Relaxed point defects in MgHf4N5 (C2/m)

Each is one defect in a periodic cell, named by the atoms that it adds and removes. Nearby atoms may have rearranged, and its site needn't be the most stable one. Unless it was free, the lattice is the bulk crystal's, which may come from another functional.

One N vacancy (Hf32Mg8N39), relaxed in r2SCAN:
79
Lattice="3.8408 -6.3585 -6.7782 -3.8408 -6.3585 6.7782 -2.8711 0 -13.5513" pbc="T T T"
Hf 0.043 -6.358 -14.916
N -1.434 -7.961 -14.189
N -1.434 -4.756 -14.189
Mg -2.856 -6.358 -13.562
N 0.942 -6.358 -12.873
Hf -0.502 -7.952 -12.238
Hf -0.502 -4.765 -12.238
N -1.916 -9.534 -11.535
N -1.923 -6.358 -11.52
N -1.916 -3.182 -11.535
Hf -3.372 -11.128 -10.872
Hf -3.379 -7.969 -10.866
Hf 1.898 -6.358 -10.876
Hf -3.379 -4.748 -10.866
Hf -3.372 -1.588 -10.872
N 0.485 -7.957 -10.165
N 0.485 -4.76 -10.165
Hf -0.959 -9.538 -9.452
Hf -0.928 -6.358 -9.453
Hf -0.959 -3.179 -9.452
N -2.341 -11.117 -8.76
N -2.376 -7.948 -8.786
N 2.893 -6.358 -8.809
N -2.376 -4.769 -8.786
N -2.341 -1.6 -8.76
Hf -3.814 -9.581 -8.15
Hf 1.472 -7.952 -8.091
Hf -3.808 -6.358 -8.142
Hf 1.472 -4.765 -8.091
Hf -3.814 -3.136 -8.15
N 0.028 -6.358 -7.457
N 0.034 -9.53 -7.449
N -5.247 -7.947 -7.443
N -5.247 -4.77 -7.443
N 0.034 -3.187 -7.449
Mg -1.422 -11.123 -6.774
Mg -1.45 -7.952 -6.777
Mg 3.826 -6.358 -6.768
Mg -1.45 -4.765 -6.777
Mg -1.422 -1.594 -6.774
N -2.905 -9.545 -6.102
N 2.404 -7.961 -6.141
N -2.899 -6.358 -6.11
N 2.404 -4.756 -6.141
N -2.905 -3.172 -6.102
Hf 0.943 -9.494 -5.402
Hf -4.355 -7.936 -5.434
Hf 0.927 -6.358 -5.413
Hf -4.355 -4.781 -5.434
Hf 0.943 -3.223 -5.402
N -0.495 -11.128 -4.765
N -0.53 -7.958 -4.791
N -5.745 -6.358 -4.779
N -0.53 -4.758 -4.791
N -0.495 -1.589 -4.765
Hf -1.912 -9.537 -4.1
Hf -1.886 -6.358 -4.1
Hf -1.912 -3.18 -4.1
N -3.356 -7.944 -3.387
N -3.356 -4.773 -3.387
Hf 0.507 -11.106 -2.686
Hf 0.501 -7.947 -2.679
Hf -4.826 -6.358 -2.673
Hf 0.501 -4.77 -2.679
Hf 0.507 -1.611 -2.686
N -0.955 -9.541 -2.016
N -0.967 -6.358 -1.994
N -0.955 -3.176 -2.016
Hf -2.357 -7.936 -1.339
Hf -2.357 -4.781 -1.339
N -3.812 -6.358 -0.663
Mg 0 -9.538 0
Mg 0 -3.179 0
N -1.465 -7.947 0.669
N -1.465 -4.77 0.669
Hf -2.904 -6.358 1.369
N -1.92 -9.516 3.389
N -1.92 -6.358 3.389
N -1.92 -3.201 3.389
